Relaxed structures from a DFT study of WO(C2H5)Cl3 adsorbed on W(110)

They can include metastable forms and reference structures, such as a clean host or a free molecule. Learned potentials proposed many of the starting structures, and made any amorphous part.

A slab (C2Cl3H5OW65), relaxed in rev-vdW-DF2 with the first 32 atoms held:
76
Lattice="10.9878 0 0 -3.6626 10.3594 0 0 0 25" pbc="T T F"
W 0 0 6
W 2.747 0 6
W 5.494 0 6
W 8.241 0 6
W -0.916 2.59 6
W 1.831 2.59 6
W 4.578 2.59 6
W 7.325 2.59 6
W -1.831 5.18 6
W 0.916 5.18 6
W 3.663 5.18 6
W 6.41 5.18 6
W -2.747 7.769 6
W 0 7.769 6
W 2.747 7.769 6
W 5.494 7.769 6
W 0.916 1.295 8.243
W 3.663 1.295 8.243
W 6.41 1.295 8.243
W 9.156 1.295 8.243
W 0 3.885 8.243
W 2.747 3.885 8.243
W 5.494 3.885 8.243
W 8.241 3.885 8.243
W -0.916 6.475 8.243
W 1.831 6.475 8.243
W 4.578 6.475 8.243
W 7.325 6.475 8.243
W -1.831 9.064 8.243
W 0.916 9.064 8.243
W 3.663 9.064 8.243
W 6.41 9.064 8.243
W -0.001 0.008 10.487
W 2.746 0.002 10.467
W 8.241 -0.001 10.483
W 1.824 2.589 10.488
W 4.557 2.566 10.47
W 7.311 2.585 10.489
W 10.045 2.613 10.493
W 0.917 5.179 10.474
W 3.676 5.166 10.497
W 6.42 5.172 10.517
W 9.149 5.192 10.503
W -2.722 7.796 10.465
W 0.008 7.77 10.49
W 2.766 7.752 10.485
W 5.51 7.764 10.489
W 1.828 10.35 10.488
W 6.449 1.247 12.645
W 0.88 1.282 12.634
W -0.007 3.885 12.645
W 1.844 6.481 12.638
W 0.949 9.076 12.632
W 3.67 9.053 12.647
W 6.37 9.112 12.648
W 3.684 1.253 12.659
W 9.145 1.303 12.659
W 5.48 3.82 12.696
W 2.654 3.91 12.656
W -0.82 6.447 12.659
W 7.327 6.555 12.69
W -1.853 9.11 12.657
W 4.624 6.456 12.791
W 8.223 3.867 12.912
Cl 3.778 2.865 14.599
Cl -1.913 7.499 14.61
W 6.49 5.181 14.721
O 8.072 4.119 14.822
Cl 4.42 6.396 15.266
C 6.685 5.249 16.904
H 6.354 3.088 17.027
H 7.769 5.212 17.095
H 4.889 4.062 17.314
H 6.283 6.186 17.318
C 5.978 4.023 17.475
H 6.138 3.938 18.565

A slab (C2Cl3H5OW65), relaxed in rev-vdW-DF2 with the first 32 atoms held:
76
Lattice="10.9878 0 0 -3.6626 10.3594 0 0 0 25" pbc="T T F"
W 0 0 6
W 2.747 0 6
W 5.494 0 6
W 8.241 0 6
W -0.916 2.59 6
W 1.831 2.59 6
W 4.578 2.59 6
W 7.325 2.59 6
W -1.831 5.18 6
W 0.916 5.18 6
W 3.663 5.18 6
W 6.41 5.18 6
W -2.747 7.769 6
W 0 7.769 6
W 2.747 7.769 6
W 5.494 7.769 6
W 0.916 1.295 8.243
W 3.663 1.295 8.243
W 6.41 1.295 8.243
W 9.156 1.295 8.243
W 0 3.885 8.243
W 2.747 3.885 8.243
W 5.494 3.885 8.243
W 8.241 3.885 8.243
W -0.916 6.475 8.243
W 1.831 6.475 8.243
W 4.578 6.475 8.243
W 7.325 6.475 8.243
W -1.831 9.064 8.243
W 0.916 9.064 8.243
W 3.663 9.064 8.243
W 6.41 9.064 8.243
W 2.759 0.025 10.487
W 5.489 0.005 10.497
W -0.91 2.575 10.506
W 1.848 2.605 10.46
W 4.591 2.588 10.498
W 7.327 2.574 10.472
W -1.83 5.174 10.494
W 0.907 5.188 10.479
W 3.666 5.187 10.491
W 6.418 5.164 10.499
W 8.219 7.748 10.477
W 0.006 7.775 10.474
W 2.741 7.776 10.488
W 5.489 7.764 10.486
W -3.652 10.346 10.508
W 4.599 10.348 10.515
W 0.062 3.901 12.628
W 2.756 3.918 12.616
W 5.489 3.873 12.646
W 4.574 6.468 12.642
W 0.952 1.348 12.684
W 3.688 1.265 12.712
W 6.413 1.292 12.66
W 9.099 1.35 12.693
W 8.273 3.842 12.692
W -0.881 6.443 12.7
W 1.815 6.476 12.657
W 7.254 6.477 12.654
W -1.794 9.001 12.656
W 0.918 9.045 12.671
W 3.624 9.046 12.652
W 6.393 8.992 12.812
O 10.442 0.613 14.034
Cl 8.561 5.577 14.582
H 5.608 8.516 14.653
W -2.729 9.804 14.814
Cl 2.307 1.551 14.975
C 6.486 8.702 15.382
H 6.756 7.683 15.7
H 9.138 0.121 16.184
Cl -1.504 8.771 16.46
C 5.823 9.494 16.523
H 4.95 8.948 16.918
H 6.526 9.644 17.356

A slab (C2Cl3H5OW65), relaxed in rev-vdW-DF2 with the first 32 atoms held:
76
Lattice="10.9878 0 0 -3.6626 10.3594 0 0 0 25" pbc="T T F"
W 0 0 6
W 2.747 0 6
W 5.494 0 6
W 8.241 0 6
W -0.916 2.59 6
W 1.831 2.59 6
W 4.578 2.59 6
W 7.325 2.59 6
W -1.831 5.18 6
W 0.916 5.18 6
W 3.663 5.18 6
W 6.41 5.18 6
W -2.747 7.769 6
W 0 7.769 6
W 2.747 7.769 6
W 5.494 7.769 6
W 0.916 1.295 8.243
W 3.663 1.295 8.243
W 6.41 1.295 8.243
W 9.156 1.295 8.243
W 0 3.885 8.243
W 2.747 3.885 8.243
W 5.494 3.885 8.243
W 8.241 3.885 8.243
W -0.916 6.475 8.243
W 1.831 6.475 8.243
W 4.578 6.475 8.243
W 7.325 6.475 8.243
W -1.831 9.064 8.243
W 0.916 9.064 8.243
W 3.663 9.064 8.243
W 6.41 9.064 8.243
W 2.72 0.023 10.492
W 5.487 -0.001 10.488
W -0.906 2.581 10.518
W 1.824 2.602 10.502
W 4.581 2.59 10.474
W 7.338 2.576 10.496
W -1.816 5.173 10.491
W 0.938 5.203 10.472
W 3.67 5.181 10.49
W 6.428 5.162 10.485
W -2.748 7.769 10.483
W -0.001 7.777 10.487
W 2.745 7.77 10.468
W 5.491 7.761 10.488
W 4.554 10.332 10.464
W 7.31 10.355 10.49
W 3.66 1.297 12.644
W 5.507 3.89 12.638
W -0.957 6.524 12.646
W 4.611 6.487 12.632
W 7.333 6.465 12.648
W 6.447 9.017 12.646
W 0.88 9.053 12.633
W 9.139 1.228 12.691
W 6.318 1.319 12.661
W 2.842 3.856 12.656
W -0.004 3.963 12.694
W 1.812 6.523 12.656
W 3.685 9.025 12.662
W -1.843 9.078 12.659
W 8.287 3.873 12.791
W 0.904 1.28 12.907
Cl 7.399 0.258 14.622
Cl 1.705 4.89 14.589
W 10.1 2.505 14.722
O 0.76 1.552 14.818
Cl 8.131 3.87 15.271
C 10.104 2.264 16.902
H -0.425 1.277 17.075
H 0.985 3.364 17.179
H 9.075 2.247 17.291
H -0.474 4.377 17.322
C -0.057 3.379 17.535
H -0.021 3.277 18.634

A slab (C2Cl3H5OW65), relaxed in rev-vdW-DF2 with the first 32 atoms held:
76
Lattice="10.9878 0 0 -3.6626 10.3594 0 0 0 25" pbc="T T F"
W 0 0 6
W 2.747 0 6
W 5.494 0 6
W 8.241 0 6
W -0.916 2.59 6
W 1.831 2.59 6
W 4.578 2.59 6
W 7.325 2.59 6
W -1.831 5.18 6
W 0.916 5.18 6
W 3.663 5.18 6
W 6.41 5.18 6
W -2.747 7.769 6
W 0 7.769 6
W 2.747 7.769 6
W 5.494 7.769 6
W 0.916 1.295 8.243
W 3.663 1.295 8.243
W 6.41 1.295 8.243
W 9.156 1.295 8.243
W 0 3.885 8.243
W 2.747 3.885 8.243
W 5.494 3.885 8.243
W 8.241 3.885 8.243
W -0.916 6.475 8.243
W 1.831 6.475 8.243
W 4.578 6.475 8.243
W 7.325 6.475 8.243
W -1.831 9.064 8.243
W 0.916 9.064 8.243
W 3.663 9.064 8.243
W 6.41 9.064 8.243
W 2.744 0.004 10.484
W 10.979 0.002 10.491
W 1.829 2.597 10.485
W 4.569 2.596 10.491
W 7.308 2.558 10.463
W 10.06 2.591 10.505
W 0.919 5.19 10.491
W 3.663 5.184 10.506
W 6.404 5.176 10.495
W 9.147 5.186 10.486
W -2.731 7.764 10.493
W 0.024 7.78 10.475
W 2.761 7.764 10.49
W 5.51 7.757 10.496
W 4.59 10.348 10.474
W 1.834 10.355 10.501
W 0.992 1.255 12.639
W 6.413 1.259 12.613
W 8.168 3.868 12.613
W -1.806 9.084 12.643
W 0.934 9.072 12.621
W 6.409 9.108 12.645
W 3.666 1.304 12.664
W 9.184 1.281 12.728
W 0.009 3.826 12.702
W 2.719 3.862 12.657
W 5.474 3.918 12.713
W 1.835 6.43 12.721
W -0.91 6.512 12.685
W 4.581 6.485 12.654
W 3.692 9.063 12.653
W 7.375 6.523 12.78
O 9.576 2.941 13.954
H 6.926 7.216 14.56
W 9.011 5.098 14.711
Cl 6.819 3.709 14.925
Cl 0.274 6.413 14.941
C 7.739 6.723 15.288
H -1.879 8.44 15.259
C -2.603 7.949 15.938
H 7.027 6.253 15.993
H 7.631 8.702 16.223
H -2.048 7.654 16.842
Cl -1.516 4.382 16.908

A slab (C2Cl3H5OW65), relaxed in rev-vdW-DF2 with the first 32 atoms held:
76
Lattice="10.9878 0 0 -3.6626 10.3594 0 0 0 25" pbc="T T F"
W 0 0 6
W 2.747 0 6
W 5.494 0 6
W 8.241 0 6
W -0.916 2.59 6
W 1.831 2.59 6
W 4.578 2.59 6
W 7.325 2.59 6
W -1.831 5.18 6
W 0.916 5.18 6
W 3.663 5.18 6
W 6.41 5.18 6
W -2.747 7.769 6
W 0 7.769 6
W 2.747 7.769 6
W 5.494 7.769 6
W 0.916 1.295 8.243
W 3.663 1.295 8.243
W 6.41 1.295 8.243
W 9.156 1.295 8.243
W 0 3.885 8.243
W 2.747 3.885 8.243
W 5.494 3.885 8.243
W 8.241 3.885 8.243
W -0.916 6.475 8.243
W 1.831 6.475 8.243
W 4.578 6.475 8.243
W 7.325 6.475 8.243
W -1.831 9.064 8.243
W 0.916 9.064 8.243
W 3.663 9.064 8.243
W 6.41 9.064 8.243
W 2.745 0.001 10.479
W 5.485 0.003 10.498
W 1.811 2.602 10.502
W 4.585 2.591 10.486
W 7.329 2.577 10.485
W 10.059 2.613 10.497
W -1.814 5.18 10.522
W 0.925 5.196 10.48
W 3.673 5.18 10.474
W 6.436 5.169 10.504
W -0.003 7.779 10.467
W 2.736 7.769 10.494
W 5.498 7.758 10.473
W 8.231 7.769 10.494
W 4.562 10.325 10.462
W 7.312 10.352 10.481
W 9.122 1.246 12.638
W 0.908 1.3 12.641
W 2.788 3.911 12.648
W 1.828 6.466 12.634
W 4.577 6.456 12.644
W 3.688 8.988 12.621
W -1.825 9.12 12.622
W 3.608 1.336 12.651
W 6.355 1.323 12.674
W 5.501 3.866 12.657
W -0.868 6.478 12.657
W 7.246 6.534 12.679
W 6.442 9.048 12.718
W 0.868 9.089 12.676
W 8.286 3.815 12.818
W 0.09 3.929 12.828
Cl 8.586 5.775 14.586
Cl 2.415 9.908 14.579
W 9.586 2.532 14.799
O -0.024 3.756 14.83
Cl 5.832 10.291 14.936
H 7.483 1.712 16.398
C 8.327 2.411 16.522
H 7.889 3.417 16.664
H 9.563 0.99 17.663
C 9.202 2.027 17.73
H -0.905 2.682 17.832
H 8.636 2.112 18.673

A slab (C2Cl3H5OW65), relaxed in rev-vdW-DF2 with the first 32 atoms held:
76
Lattice="10.9878 0 0 -3.6626 10.3594 0 0 0 25" pbc="T T F"
W 0 0 6
W 2.747 0 6
W 5.494 0 6
W 8.241 0 6
W -0.916 2.59 6
W 1.831 2.59 6
W 4.578 2.59 6
W 7.325 2.59 6
W -1.831 5.18 6
W 0.916 5.18 6
W 3.663 5.18 6
W 6.41 5.18 6
W -2.747 7.769 6
W 0 7.769 6
W 2.747 7.769 6
W 5.494 7.769 6
W 0.916 1.295 8.243
W 3.663 1.295 8.243
W 6.41 1.295 8.243
W 9.156 1.295 8.243
W 0 3.885 8.243
W 2.747 3.885 8.243
W 5.494 3.885 8.243
W 8.241 3.885 8.243
W -0.916 6.475 8.243
W 1.831 6.475 8.243
W 4.578 6.475 8.243
W 7.325 6.475 8.243
W -1.831 9.064 8.243
W 0.916 9.064 8.243
W 3.663 9.064 8.243
W 6.41 9.064 8.243
W 0.003 0.004 10.494
W 2.776 0 10.507
W 5.496 0.016 10.48
W 8.252 0.005 10.472
W -0.915 2.594 10.487
W 1.842 2.583 10.505
W 4.581 2.587 10.49
W 7.33 2.593 10.495
W -1.832 5.181 10.508
W 0.902 5.184 10.502
W 3.665 5.171 10.48
W 6.406 5.161 10.489
W 8.233 7.738 10.47
W -0.012 7.775 10.506
W 2.742 7.775 10.474
W 5.502 7.763 10.479
W 6.419 1.309 12.627
W 1.865 6.439 12.614
W 4.565 6.448 12.628
W -1.855 9.018 12.621
W 3.721 9.051 12.617
W 0.855 1.322 12.695
W 9.18 1.301 12.656
W 0.005 3.875 12.661
W 2.755 3.864 12.655
W 5.48 3.861 12.652
W 8.252 3.902 12.662
W 7.343 6.458 12.672
W 6.335 9.102 12.668
W 3.656 1.255 12.76
W -0.859 6.501 12.814
W 1.004 9.072 12.773
O 2.141 0.354 14.02
H 2.25 8.836 14.3
Cl 7.361 8.133 14.684
W -0.572 9.046 14.875
C 1.514 8.985 15.236
Cl -0.759 6.709 15.378
H 5.612 0.746 15.544
H 1.702 8.01 15.728
C 2.153 10.132 16.02
H 3.247 10.007 16.081
Cl -1.081 10.039 16.929
H 1.746 10.168 17.04
